Relaxed crystal structures

FeCrN2 (I-42d), relaxed in r2SCAN:
{"group": "I-42d", "cell": {"a": 4.426, "c": 8.837}, "sites": [["Fe", "4a", 0, 0, 0], ["Cr", "4b", 0, 0, 0.5], ["N", "8d", 0.2719, 0.25, 0.125]]}

BaCoN (Cmcm), relaxed in PBEsol:
{"group": "Cmcm", "cell": {"a": 5.58, "b": 9.032, "c": 4.787}, "sites": [["Ba", "4c", 0, 0.6822, 0.25], ["Co", "4a", 0, 0, 0], ["N", "4c", 0, 0.1453, 0.25]]}

BaCo3N2 (P-3m1), relaxed in PBEsol:
{"group": "P-3m1", "cell": {"a": 4.716, "c": 4.981}, "sites": [["Ba", "1b", 0, 0, 0.5], ["Co", "3e", 0.5, 0, 0], ["N", "2d", "1/3", "2/3", 0.2332]]}

Ba2NiCoN2 (C2/m), relaxed in r2SCAN:
{"group": "C2/m", "cell": {"a": 9.505, "b": 5.634, "c": 4.711, "beta": 90.54}, "sites": [["Ba", "4i", 0.6855, 0, 0.2513], ["Co", "2a", 0, 0, 0], ["Ni", "2c", 0, 0, 0.5], ["N", "4i", 0.1468, 0, 0.2463]]}

CaLaNiN2 (I4mm), relaxed in PBEsol:
{"group": "I4mm", "cell": {"a": 3.65, "c": 11.923}, "sites": [["Ni", "2a", 0, 0, 0], ["N", "2a", 0, 0, 0.1476], ["La", "2a", 0, 0, 0.35], ["Ca", "2a", 0, 0, 0.6471], ["N", "2a", 0, 0, 0.8462]]}

SrLa4Ni2N5 (I4/mmm), relaxed in r2SCAN:
{"group": "I4/mmm", "cell": {"a": 3.772, "c": 29.548}, "sites": [["Sr", "2a", 0, 0, 0], ["La", "4e", 0, 0, 0.4183], ["La", "4e", 0, 0, 0.293], ["Ni", "4e", 0, 0, 0.1491], ["N", "2b", 0, 0, 0.5], ["N", "4e", 0, 0, 0.0885], ["N", "4e", 0, 0, 0.2122]]}

Ca2La4Ni3N6 (Immm), relaxed in r2SCAN:
{"group": "Immm", "cell": {"a": 10.998, "b": 3.757, "c": 12.043}, "sites": [["Ca", "4i", 0, 0, 0.3509], ["La", "8m", 0.3326, 0, 0.3519], ["Ni", "2a", 0, 0, 0], ["Ni", "4e", 0.3392, 0, 0], ["N", "4i", 0, 0, 0.1506], ["N", "8m", 0.3335, 0, 0.1518]]}

Ca2La4Ni3N6 (I4/mmm), relaxed in r2SCAN:
{"group": "I4/mmm", "cell": {"a": 3.697, "c": 36.854}, "sites": [["Ca", "4e", 0, 0, 0.4528], ["La", "4e", 0, 0, 0.3568], ["La", "4e", 0, 0, 0.2133], ["Ni", "2a", 0, 0, 0], ["Ni", "4e", 0, 0, 0.095], ["N", "4e", 0, 0, 0.0474], ["N", "4e", 0, 0, 0.1459], ["N", "4e", 0, 0, 0.289]]}

Ca2La4Ni3N6 (I4mm), relaxed in r2SCAN:
{"group": "I4mm", "cell": {"a": 3.712, "c": 36.347}, "sites": [["Ca", "2a", 0, 0, 0.5996], ["Ca", "2a", 0, 0, 0.2656], ["La", "2a", 0, 0, 0.5009], ["La", "2a", 0, 0, 0.7005], ["La", "2a", 0, 0, 0.83], ["La", "2a", 0, 0, 0.9302], ["Ni", "2a", 0, 0, 0.0505], ["Ni", "2a", 0, 0, 0.1468], ["Ni", "2a", 0, 0, 0.3839], ["N", "2a", 0, 0, -0.0001], ["N", "2a", 0, 0, 0.0986], ["N", "2a", 0, 0, 0.1963], ["N", "2a", 0, 0, 0.7646], ["N", "2a", 0, 0, 0.3341], ["N", "2a", 0, 0, 0.4362]]}
